Relaxed structures from a DFT study of octafluorocyclobutane adsorbed on α-cristobalite SiO2(101) with 2.4 OSiMe3 and 2.4 OH per nm²

They can include metastable forms and reference structures, such as a clean host or a free molecule. Learned potentials proposed many of the starting structures, and made any amorphous part.

A slab (C16F8H48O64Si36), relaxed in r2SCAN+rVV10 with the first 40 atoms held:
172
Lattice="12.8567 0 0 -2.0524 12.6918 0 0 0 33" pbc="T T F"
H 7.08 2.814 5
H 3.353 5.987 5
H -0.375 9.16 5
H 8.755 12.333 5
H 1.73 0.184 5.474
H 10.859 3.357 5.474
H 7.132 6.53 5.474
H 3.405 9.703 5.474
O 5.86 1.102 6.332
O 2.133 4.275 6.332
O 11.262 7.448 6.332
O 7.535 10.621 6.332
Si 6.589 2.542 6.355
Si 2.862 5.715 6.355
Si -0.866 8.888 6.355
Si 8.264 12.061 6.355
Si 2.254 0.294 6.843
O 9.267 0.518 6.773
Si 11.383 3.467 6.843
O 5.539 3.691 6.773
Si 7.656 6.64 6.843
O 1.812 6.864 6.773
Si 3.929 9.813 6.843
O 10.941 10.037 6.773
O 0 2.816 6.898
O 9.129 5.989 6.898
O 5.402 9.162 6.898
O 1.675 12.335 6.898
Si 5.232 0.017 7.345
O 2.383 1.84 7.29
Si 1.505 3.19 7.345
O 11.512 5.013 7.29
Si 10.634 6.363 7.345
O 7.785 8.186 7.29
Si 6.907 9.536 7.345
O 4.058 11.358 7.29
O 7.806 2.577 7.414
O 4.078 5.75 7.414
O 0.351 8.923 7.414
O 9.48 12.096 7.414
Si 9.105 1.726 7.829
Si 5.374 4.893 7.844
Si 1.646 8.064 7.847
O 10.413 2.671 7.864
O 6.682 5.843 7.866
O 2.956 9.012 7.867
Si 10.778 11.234 7.856
O -0.772 12.186 7.865
O 5.259 0.632 8.839
O 1.6 3.801 8.838
O 10.697 6.995 8.838
O 6.892 10.142 8.855
O 8.886 1.136 9.305
O 5.158 4.303 9.329
O 1.414 7.476 9.332
O 10.584 10.643 9.349
O 9.626 5.026 10.139
O 0.616 1.801 10.215
Si 4.889 0.148 10.333
Si 1.203 3.303 10.319
Si 10.278 6.497 10.317
O 5.869 8.201 10.284
O 2.209 11.348 10.258
Si 6.515 9.682 10.361
O 11.153 0.646 10.58
Si 9.641 1.172 10.725
O 7.375 3.776 10.663
O 3.608 6.906 10.672
Si 5.862 4.316 10.781
Si 2.101 7.469 10.793
O -0.088 10.123 10.751
Si -1.611 10.654 10.829
O 0.054 4.282 10.887
O 3.775 1.129 10.972
O 9.178 7.494 10.953
O 5.436 10.668 11.062
Si 12.607 0.892 11.243
Si 8.868 4.068 11.202
O 6.204 0.227 11.258
O 9.666 2.672 11.342
O 2.462 3.367 11.327
O 11.544 6.465 11.316
Si 5.072 7.206 11.284
O 7.834 9.718 11.284
Si 1.409 10.392 11.298
O 5.893 5.816 11.403
O 2.165 8.966 11.419
O -1.582 12.154 11.441
O 8.83 0.182 11.687
O 5.044 3.338 11.76
Si -0.067 5.579 11.846
O 1.262 6.502 11.772
O 10.397 9.686 11.803
Si 3.69 2.467 11.882
Si 9.033 8.818 11.88
Si 5.386 12.075 11.869
O 12.521 1.59 12.704
O 8.879 4.757 12.671
H 12.233 2.508 12.756
H 8.352 5.553 12.793
O 4.988 7.819 12.786
O 1.435 11.046 12.786
H 4.472 8.623 12.909
H 1.15 11.961 12.886
H 7.722 2.274 13.155
O -0.268 5.024 13.343
O 3.478 2.021 13.411
O 8.709 8.375 13.384
O 5.213 11.898 13.457
H 2.691 5.072 13.783
H -0.372 7.89 13.754
H 6.171 2.025 13.949
H 10.758 7.583 13.889
H 4.42 4.776 14.01
H 6.552 6.219 13.973
H 10.125 1.077 14.142
C 7.251 1.986 14.096
H 6.142 9.75 14.136
H 8.045 12.021 14.283
C -1.147 7.473 14.403
C 3.434 4.653 14.467
Si 7.817 0.289 14.614
F 1.921 8.466 14.602
C 9.687 0.25 14.703
H 9.934 4.535 14.714
F 3.385 10.091 14.671
H 7.529 2.744 14.834
H 0.674 2.836 14.755
Si 3.163 2.844 14.833
Si -0.739 5.707 14.796
C 7.18 6.42 14.843
Si 7.916 8.132 14.823
H 7.941 5.642 14.93
C 6.623 9.439 15.06
F -0.003 10.319 15.099
H 1.331 1.265 15.18
C 1.445 2.34 15.342
H -1.178 8.089 15.3
C 2.346 9.536 15.287
C 10.735 4.646 15.444
H 3.426 5.249 15.381
H 7.071 10.324 15.515
F 1.527 11.795 15.622
H 10.036 0.33 15.737
H 11.126 3.647 15.666
H 1.493 6.274 15.692
H 6.532 6.331 15.721
H 5.846 9.08 15.739
C 1.169 10.503 15.694
H 5.37 2.605 15.979
C 0.634 5.711 16.045
C 4.335 2.336 16.185
H 9.699 9.198 16.186
H 3.928 12.42 16.166
C 5.011 12.506 16.243
H 0.966 4.715 16.331
C 9.098 8.288 16.255
H 4.292 1.268 16.396
H 1.261 2.539 16.4
H 10.318 5.043 16.373
H 9.773 7.438 16.356
H 5.401 11.559 16.613
C 2.581 9.212 16.811
H 0.262 6.21 16.946
H 7.283 0.584 16.987
H 4.033 2.859 17.098
F 2.636 7.92 17.134
H 8.506 8.353 17.172
C 1.248 9.955 17.165
F 3.653 9.847 17.303
F 0.25 9.099 17.434
F 1.333 10.875 18.125

A slab (C16F8H48O64Si36), relaxed in r2SCAN+rVV10 with the first 40 atoms held:
172
Lattice="12.8567 0 0 -2.0524 12.6918 0 0 0 33" pbc="T T F"
H 7.08 2.814 5
H 3.353 5.987 5
H -0.375 9.16 5
H 8.755 12.333 5
H 1.73 0.184 5.474
H 10.859 3.357 5.474
H 7.132 6.53 5.474
H 3.405 9.703 5.474
O 5.86 1.102 6.332
O 2.133 4.275 6.332
O 11.262 7.448 6.332
O 7.535 10.621 6.332
Si 6.589 2.542 6.355
Si 2.862 5.715 6.355
Si -0.866 8.888 6.355
Si 8.264 12.061 6.355
Si 2.254 0.294 6.843
O 9.267 0.518 6.773
Si 11.383 3.467 6.843
O 5.539 3.691 6.773
Si 7.656 6.64 6.843
O 1.812 6.864 6.773
Si 3.929 9.813 6.843
O 10.941 10.037 6.773
O 0 2.816 6.898
O 9.129 5.989 6.898
O 5.402 9.162 6.898
O 1.675 12.335 6.898
Si 5.232 0.017 7.345
O 2.383 1.84 7.29
Si 1.505 3.19 7.345
O 11.512 5.013 7.29
Si 10.634 6.363 7.345
O 7.785 8.186 7.29
Si 6.907 9.536 7.345
O 4.058 11.358 7.29
O 7.806 2.577 7.414
O 4.078 5.75 7.414
O 0.351 8.923 7.414
O 9.48 12.096 7.414
Si 9.104 1.722 7.834
Si 5.377 4.891 7.847
Si 1.649 8.069 7.839
O 10.41 2.671 7.866
O 6.681 5.845 7.866
O 2.957 9.016 7.865
Si 10.778 11.235 7.854
O -0.774 12.19 7.865
O 5.274 0.637 8.835
O 1.524 3.802 8.85
O 10.671 6.998 8.83
O 6.94 10.151 8.845
O 8.88 1.119 9.308
O 5.185 4.296 9.335
O 1.431 7.486 9.324
O 10.587 10.641 9.345
O 9.592 5.078 10.227
O 2.104 11.418 10.24
Si 4.827 0.195 10.32
O 0.471 1.897 10.296
Si 10.238 6.559 10.321
O 5.865 8.232 10.257
Si 6.502 9.715 10.337
Si 1.113 3.378 10.356
O 11.09 0.566 10.658
Si 9.596 1.16 10.75
O 3.626 6.935 10.683
O 7.368 3.764 10.755
Si 5.858 4.329 10.805
Si 2.132 7.532 10.775
O -0.117 10.094 10.797
Si -1.624 10.674 10.83
O 3.724 1.23 10.883
O 9.131 7.582 10.897
O 5.39 10.734 10.921
O 0.014 4.394 10.971
O 6.1 0.241 11.308
Si 12.545 0.885 11.292
O 9.692 2.673 11.319
O 2.397 3.434 11.333
Si 8.873 4.064 11.268
O 11.52 6.606 11.295
Si 5.099 7.232 11.275
O 7.757 9.764 11.347
Si 1.383 10.428 11.305
O 5.913 5.841 11.387
O 2.21 9.038 11.369
O -1.548 12.189 11.399
O 8.714 0.251 11.738
O 4.983 3.398 11.786
O 1.267 6.61 11.765
O 10.334 9.763 11.812
Si 5.306 12.068 11.836
Si 3.627 2.52 11.852
Si -0.094 5.744 11.861
Si 8.991 8.865 11.879
O 12.446 1.49 12.794
O 8.93 4.655 12.776
O 5.052 7.84 12.78
O 1.425 11.061 12.799
H 12.066 2.366 12.908
H 4.66 8.71 12.909
H 1.066 11.945 12.931
H 8.444 5.462 12.969
O 3.385 2.002 13.355
O -0.31 5.396 13.416
O 8.725 8.355 13.372
O 5.126 11.682 13.385
H -0.039 8.495 13.488
H 7.569 2.123 13.591
H 5.89 1.673 13.897
H 11.129 8.168 13.878
H 3.846 4.978 14.156
H 6.773 6.097 14.193
C 6.895 1.667 14.322
C -0.71 8.112 14.262
H 6.369 9.879 14.268
H 9.808 0.575 14.366
H 0.918 3.611 14.411
H 2.229 6.826 14.569
H 5.231 4.021 14.679
Si 5.401 12.629 14.735
Si -0.198 6.394 14.753
Si 3.181 2.683 14.864
C 4.187 4.252 14.899
Si 8.028 8.116 14.857
H 8.281 5.609 15.012
C 7.476 6.344 14.995
C 9.275 -0.001 15.127
H 0.846 1.971 15.058
C 1.362 2.931 15.139
H -0.635 8.795 15.112
C 6.535 9.198 15.102
H 6.893 2.316 15.199
H 5.636 8.591 15.218
H 7.685 11.705 15.181
C 1.555 6.502 15.366
H 10.525 5.574 15.679
H 1.929 5.562 15.766
H 3.359 11.744 15.778
H 4.15 4.739 15.876
H 6.919 6.231 15.93
H 3.336 0.5 16.019
C 11.558 5.605 16.028
H 9.633 9.577 16.028
H 6.657 9.799 16.004
H 9.44 0.493 16.088
H 4.868 1.369 16.141
C 3.787 1.486 16.15
H 1.175 3.331 16.14
C 4.397 11.855 16.096
H 11.88 4.576 16.206
H 1.607 7.25 16.162
H 10.145 7.894 16.172
C 9.278 8.552 16.165
F 8.986 3.518 16.279
H 4.774 10.863 16.342
H 11.584 6.14 16.981
H 4.408 12.457 17.007
H 3.5 1.847 17.142
H 8.805 8.494 17.149
F 6.506 3.623 17.332
C 8.887 3.321 17.589
F 8.824 5.723 17.864
F 9.704 2.328 17.974
C 7.437 3.118 18.157
F 7.109 1.878 18.514
C 9.049 4.576 18.52
F 10.182 4.654 19.213
C 7.776 4.117 19.317
F 6.867 5.059 19.565
F 8.099 3.476 20.448

A slab (C16F8H48O64Si36), relaxed in r2SCAN+rVV10 with the first 40 atoms held:
172
Lattice="12.8567 0 0 -2.0524 12.6918 0 0 0 33" pbc="T T F"
H 7.08 2.814 5
H 3.353 5.987 5
H -0.375 9.16 5
H 8.755 12.333 5
H 1.73 0.184 5.474
H 10.859 3.357 5.474
H 7.132 6.53 5.474
H 3.405 9.703 5.474
O 5.86 1.102 6.332
O 2.133 4.275 6.332
O 11.262 7.448 6.332
O 7.535 10.621 6.332
Si 6.589 2.542 6.355
Si 2.862 5.715 6.355
Si -0.866 8.888 6.355
Si 8.264 12.061 6.355
Si 2.254 0.294 6.843
O 9.267 0.518 6.773
Si 11.383 3.467 6.843
O 5.539 3.691 6.773
Si 7.656 6.64 6.843
O 1.812 6.864 6.773
Si 3.929 9.813 6.843
O 10.941 10.037 6.773
O 0 2.816 6.898
O 9.129 5.989 6.898
O 5.402 9.162 6.898
O 1.675 12.335 6.898
Si 5.232 0.017 7.345
O 2.383 1.84 7.29
Si 1.505 3.19 7.345
O 11.512 5.013 7.29
Si 10.634 6.363 7.345
O 7.785 8.186 7.29
Si 6.907 9.536 7.345
O 4.058 11.358 7.29
O 7.806 2.577 7.414
O 4.078 5.75 7.414
O 0.351 8.923 7.414
O 9.48 12.096 7.414
Si 9.104 1.722 7.835
Si 5.377 4.891 7.848
Si 1.649 8.069 7.838
O 10.41 2.671 7.866
O 6.681 5.845 7.866
O 2.957 9.016 7.865
Si 10.778 11.235 7.854
O -0.774 12.19 7.865
O 5.274 0.638 8.835
O 1.523 3.803 8.849
O 10.672 6.996 8.83
O 6.945 10.147 8.847
O 8.882 1.119 9.309
O 5.183 4.297 9.337
O 1.432 7.487 9.323
O 10.587 10.642 9.344
O 9.59 5.08 10.234
O 2.108 11.422 10.246
Si 4.83 0.2 10.322
O 0.475 1.898 10.297
Si 10.238 6.56 10.322
O 5.871 8.233 10.268
Si 6.507 9.716 10.341
Si 1.113 3.38 10.356
O 11.092 0.571 10.659
O 3.63 6.939 10.679
Si 9.596 1.161 10.752
O 7.366 3.765 10.753
Si 5.856 4.33 10.807
Si 2.135 7.534 10.772
O -0.114 10.098 10.792
Si -1.621 10.676 10.828
O 3.728 1.236 10.883
O 9.134 7.588 10.893
O 5.393 10.737 10.917
O 0.013 4.394 10.972
O 6.106 0.246 11.307
Si 12.548 0.888 11.293
O 9.69 2.674 11.321
O 2.398 3.44 11.332
Si 8.869 4.064 11.27
O 11.521 6.607 11.296
Si 5.1 7.233 11.281
Si 1.385 10.429 11.306
O 5.914 5.842 11.39
O 2.212 9.039 11.367
O 7.76 9.766 11.355
O -1.546 12.191 11.399
O 8.718 0.25 11.741
O 4.983 3.404 11.794
O 1.269 6.611 11.759
O 10.34 9.766 11.812
Si 5.309 12.068 11.836
Si 3.626 2.525 11.855
Si -0.092 5.746 11.86
Si 8.998 8.867 11.88
O 12.452 1.494 12.794
O 8.922 4.652 12.78
O 5.044 7.834 12.788
O 1.421 11.057 12.802
H 12.075 2.372 12.906
H 4.64 8.698 12.923
H 1.06 11.939 12.936
H 8.431 5.456 12.972
O 3.376 2.005 13.355
O -0.3 5.408 13.418
O 8.746 8.351 13.374
O 5.127 11.675 13.383
H -0.008 8.52 13.467
H 7.552 2.115 13.59
H 5.883 1.649 13.927
H 11.167 8.185 13.883
H 6.779 6.095 14.214
H 6.365 9.835 14.241
C 6.896 1.651 14.332
H 3.936 4.933 14.302
C -0.666 8.135 14.252
H 0.935 3.627 14.426
H 9.791 0.752 14.476
H 2.282 6.825 14.468
Si -0.14 6.42 14.74
Si 5.421 12.618 14.732
H 5.271 3.904 14.815
Si 3.17 2.63 14.887
Si 8.053 8.112 14.861
H 7.753 11.734 14.9
C 4.228 4.159 15.017
H 8.304 5.607 15.004
C 7.498 6.341 15.002
H 0.813 1.989 15.066
H -0.581 8.82 15.1
C 6.571 9.206 15.106
C 7.253 12.684 15.094
H 6.906 2.297 15.212
C 1.358 2.932 15.152
C 1.632 6.524 15.294
H 5.679 8.606 15.297
H 2.01 5.588 15.701
H 10.613 5.598 15.733
H 3.414 11.683 15.801
H 3.264 0.378 15.908
H 6.961 6.224 15.948
H 4.179 4.598 16.017
H 9.659 9.566 16.04
H 6.73 9.86 15.964
H 9.486 0.251 16.142
H 4.795 1.228 16.148
C 3.714 1.351 16.121
C 11.653 5.651 16.059
H 1.719 7.288 16.072
C 4.448 11.839 16.113
H 1.181 3.334 16.154
F 9.101 3.495 16.172
H 10.178 7.883 16.165
C 9.309 8.538 16.167
H 11.992 4.632 16.26
H 4.86 10.869 16.388
H 11.694 6.213 16.995
H 4.44 12.466 17.007
H 3.387 1.651 17.121
H 8.838 8.468 17.152
F 6.781 3.225 17.497
C 9.196 3.248 17.474
F 10.176 2.364 17.71
F 8.875 5.617 17.855
C 7.861 2.838 18.194
C 9.302 4.488 18.436
F 7.747 1.558 18.544
F 10.483 4.683 19.018
C 8.19 3.851 19.343
F 7.2 4.662 19.712
F 8.711 3.239 20.415

A slab (C16F8H48O64Si36), relaxed in r2SCAN+rVV10 with the first 40 atoms held:
172
Lattice="12.8567 0 0 -2.0524 12.6918 0 0 0 33" pbc="T T F"
H 7.08 2.814 5
H 3.353 5.987 5
H -0.375 9.16 5
H 8.755 12.333 5
H 1.73 0.184 5.474
H 10.859 3.357 5.474
H 7.132 6.53 5.474
H 3.405 9.703 5.474
O 5.86 1.102 6.332
O 2.133 4.275 6.332
O 11.262 7.448 6.332
O 7.535 10.621 6.332
Si 6.589 2.542 6.355
Si 2.862 5.715 6.355
Si -0.866 8.888 6.355
Si 8.264 12.061 6.355
Si 2.254 0.294 6.843
O 9.267 0.518 6.773
Si 11.383 3.467 6.843
O 5.539 3.691 6.773
Si 7.656 6.64 6.843
O 1.812 6.864 6.773
Si 3.929 9.813 6.843
O 10.941 10.037 6.773
O 0 2.816 6.898
O 9.129 5.989 6.898
O 5.402 9.162 6.898
O 1.675 12.335 6.898
Si 5.232 0.017 7.345
O 2.383 1.84 7.29
Si 1.505 3.19 7.345
O 11.512 5.013 7.29
Si 10.634 6.363 7.345
O 7.785 8.186 7.29
Si 6.907 9.536 7.345
O 4.058 11.358 7.29
O 7.806 2.577 7.414
O 4.078 5.75 7.414
O 0.351 8.923 7.414
O 9.48 12.096 7.414
Si 9.104 1.722 7.835
Si 5.377 4.891 7.848
Si 1.649 8.069 7.839
O 10.41 2.671 7.866
O 6.681 5.845 7.866
O 2.957 9.016 7.865
Si 10.778 11.235 7.853
O -0.774 12.19 7.865
O 5.272 0.641 8.833
O 1.522 3.805 8.848
O 10.67 6.998 8.83
O 6.941 10.148 8.847
O 8.881 1.121 9.31
O 5.185 4.297 9.336
O 1.434 7.488 9.325
O 10.586 10.642 9.344
O 9.595 5.077 10.233
O 2.111 11.417 10.238
Si 4.829 0.197 10.318
O 0.474 1.898 10.294
Si 10.24 6.559 10.321
O 5.873 8.229 10.265
Si 6.506 9.714 10.341
Si 1.114 3.38 10.354
O 11.092 0.571 10.658
O 3.631 6.941 10.686
Si 9.597 1.161 10.753
O 7.369 3.765 10.754
Si 5.858 4.328 10.806
Si 2.135 7.534 10.776
O -0.113 10.098 10.791
Si -1.62 10.677 10.827
O 3.725 1.227 10.885
O 9.134 7.582 10.898
O 5.393 10.731 10.923
O 0.015 4.394 10.973
O 6.107 0.245 11.299
Si 12.548 0.888 11.291
O 9.689 2.673 11.326
O 2.401 3.438 11.326
Si 8.872 4.065 11.272
O 11.525 6.609 11.291
Si 5.104 7.232 11.283
Si 1.386 10.431 11.303
O 5.912 5.839 11.393
O 2.21 9.04 11.372
O 7.762 9.765 11.35
O -1.546 12.191 11.398
O 8.719 0.246 11.739
O 4.984 3.395 11.786
O 1.272 6.608 11.763
O 10.34 9.765 11.81
Si 5.308 12.068 11.834
Si 3.626 2.521 11.851
Si -0.091 5.746 11.86
Si 8.998 8.866 11.879
O 12.453 1.494 12.793
O 8.922 4.657 12.78
O 5.057 7.837 12.789
O 1.424 11.067 12.795
H 12.071 2.369 12.907
H 4.657 8.702 12.922
H 1.066 11.951 12.925
H 8.439 5.467 12.97
O 3.373 2.005 13.352
O -0.309 5.406 13.416
O 8.743 8.356 13.374
O 5.118 11.688 13.383
H 7.518 2.117 13.524
H -0.018 8.507 13.461
H 5.855 1.67 13.907
H 11.149 8.196 13.861
H 3.842 4.975 14.171
H 6.778 6.111 14.248
C -0.689 8.135 14.24
H 6.375 9.855 14.22
C 6.876 1.677 14.292
H 0.908 3.616 14.418
H 9.765 0.838 14.524
H 2.243 6.831 14.556
H 5.223 4.009 14.687
Si -0.187 6.417 14.742
Si 5.405 12.652 14.719
H 7.745 11.792 14.793
Si 3.168 2.678 14.866
C 4.179 4.243 14.909
Si 8.055 8.137 14.866
H 8.306 5.632 15.034
C 7.5 6.367 15.031
C 9.292 0.024 15.078
H 0.829 1.976 15.063
C 1.351 2.933 15.144
H -0.604 8.823 15.086
C 6.578 9.244 15.098
H 6.911 2.344 15.156
H 5.682 8.656 15.304
C 1.566 6.516 15.354
H 10.537 5.599 15.682
H 1.933 5.575 15.758
H 3.394 11.736 15.797
H 4.145 4.725 15.89
H 6.746 9.917 15.939
H 3.338 0.478 15.986
C 11.571 5.646 16.029
H 6.969 6.261 15.981
H 9.653 9.604 16.04
H 9.487 0.184 16.142
H 4.856 1.367 16.141
C 3.773 1.469 16.14
H 1.169 3.332 16.145
H 1.624 7.267 16.147
C 4.431 11.884 16.105
F 9.152 3.366 16.167
H 11.906 4.624 16.225
H 10.185 7.926 16.161
C 9.311 8.574 16.167
H 4.837 10.91 16.378
H 11.597 6.197 16.971
H 4.431 12.511 16.999
H 3.469 1.807 17.134
H 8.844 8.499 17.154
C 9.459 3.073 17.427
F 10.616 2.402 17.484
F 7.124 2.478 17.661
F 8.773 5.336 17.961
C 8.323 2.36 18.25
C 9.421 4.27 18.45
F 8.549 1.089 18.578
F 10.593 4.635 18.965
C 8.513 3.41 19.4
F 7.401 4.002 19.833
F 9.201 2.907 20.433

A slab (C12H48O64Si36), relaxed in r2SCAN+rVV10 with the first 40 atoms held:
160
Lattice="12.8567 0 0 -2.0524 12.6918 0 0 0 29" pbc="T T F"
H 7.08 2.814 5
H 3.353 5.987 5
H -0.375 9.16 5
H 8.755 12.333 5
H 1.73 0.184 5.474
H 10.859 3.357 5.474
H 7.132 6.53 5.474
H 3.405 9.703 5.474
O 5.86 1.102 6.332
O 2.133 4.275 6.332
O 11.262 7.448 6.332
O 7.535 10.621 6.332
Si 6.589 2.542 6.355
Si 2.862 5.715 6.355
Si -0.866 8.888 6.355
Si 8.264 12.061 6.355
Si 2.254 0.294 6.843
O 9.267 0.518 6.773
Si 11.383 3.467 6.843
O 5.539 3.691 6.773
Si 7.656 6.64 6.843
O 1.812 6.864 6.773
Si 3.929 9.813 6.843
O 10.941 10.037 6.773
O 0 2.816 6.898
O 9.129 5.989 6.898
O 5.402 9.162 6.898
O 1.675 12.335 6.898
Si 5.232 0.017 7.345
O 2.383 1.84 7.29
Si 1.505 3.19 7.345
O 11.512 5.013 7.29
Si 10.634 6.363 7.345
O 7.785 8.186 7.29
Si 6.907 9.536 7.345
O 4.058 11.358 7.29
O 7.806 2.577 7.414
O 4.078 5.75 7.414
O 0.351 8.923 7.414
O 9.48 12.096 7.414
Si 9.104 1.722 7.835
Si 5.377 4.892 7.846
Si 1.649 8.069 7.84
O 10.41 2.671 7.866
O 6.681 5.845 7.866
O 2.957 9.016 7.865
Si 10.778 11.235 7.854
O -0.774 12.19 7.865
O 5.278 0.635 8.836
O 10.674 7.002 8.828
O 6.934 10.151 8.847
O 1.521 3.802 8.85
O 8.88 1.123 9.309
O 5.181 4.295 9.333
O 1.431 7.486 9.324
O 10.587 10.639 9.344
O 9.611 5.066 10.216
O 2.121 11.405 10.237
Si 4.838 0.185 10.321
O 0.489 1.886 10.3
Si 10.249 6.55 10.317
O 5.876 8.224 10.26
Si 6.508 9.709 10.341
Si 1.123 3.37 10.358
O 11.095 0.575 10.65
O 7.376 3.767 10.73
O 3.633 6.934 10.673
Si 9.599 1.161 10.75
Si 5.864 4.322 10.798
Si 2.137 7.525 10.773
O -0.111 10.096 10.788
Si -1.62 10.667 10.828
O 3.731 1.212 10.887
O 9.137 7.562 10.903
O 5.399 10.721 10.944
O 0.023 4.376 10.988
O 6.112 0.233 11.308
Si 12.55 0.881 11.292
O 9.687 2.671 11.33
O 2.417 3.429 11.323
Si 8.876 4.066 11.258
O 11.535 6.598 11.285
Si 5.103 7.225 11.274
O 7.772 9.756 11.339
Si 1.389 10.422 11.303
O 5.912 5.832 11.389
O 2.208 9.028 11.375
O -1.554 12.18 11.406
O 8.727 0.241 11.736
Si 3.64 2.51 11.848
O 5.002 3.379 11.778
O 1.28 6.593 11.762
O 10.345 9.745 11.808
Si 5.317 12.064 11.848
Si -0.085 5.735 11.865
Si 9 8.852 11.877
O 12.447 1.486 12.793
O 8.915 4.676 12.759
O 5.049 7.83 12.779
O 1.427 11.06 12.794
H 12.065 2.362 12.906
H 8.459 5.506 12.924
H 4.666 8.704 12.906
H 1.077 11.947 12.922
O 3.395 2 13.352
O -0.311 5.404 13.421
O 8.727 8.34 13.369
O 5.137 11.698 13.402
H -0.007 8.49 13.454
H 7.65 2.135 13.61
H 5.961 1.743 13.941
H 11.156 8.201 13.852
H 3.835 4.989 14.111
C -0.684 8.133 14.236
H 9.875 0.371 14.302
C 6.972 1.697 14.349
H 6.394 9.887 14.313
H 0.919 3.62 14.393
H 6.83 6.061 14.35
H 5.228 4.043 14.633
H 2.232 6.831 14.569
Si -0.197 6.414 14.751
Si 5.433 12.642 14.751
Si 3.185 2.701 14.851
C 4.185 4.274 14.86
Si 8.07 8.131 14.876
H 0.853 1.982 15.044
H 8.409 5.631 15.046
C 1.365 2.944 15.123
C 7.586 6.345 15.089
H -0.593 8.829 15.073
C 6.54 9.162 15.113
C 7.254 12.665 15.146
H 7.013 2.336 15.236
H 5.651 8.531 15.154
C 1.555 6.515 15.366
H 7.66 11.684 15.391
H 10.518 5.608 15.694
H 4.156 4.775 15.83
H 1.924 5.575 15.772
H 3.377 11.792 15.805
H 3.352 0.532 16.025
H 9.488 0.632 16.001
C 11.554 5.646 16.035
H 9.653 9.681 15.967
H 4.881 1.409 16.134
C 3.799 1.521 16.148
H 1.176 3.346 16.122
H 7.112 6.235 16.07
H 10.218 8.02 16.144
C 9.332 8.651 16.142
H 6.609 9.711 16.054
C 4.419 11.888 16.115
H 11.874 4.619 16.226
H 1.61 7.267 16.158
H 4.782 10.889 16.36
H 11.583 6.19 16.982
H 4.447 12.491 17.025
H 3.514 1.887 17.138
H 8.884 8.607 17.138
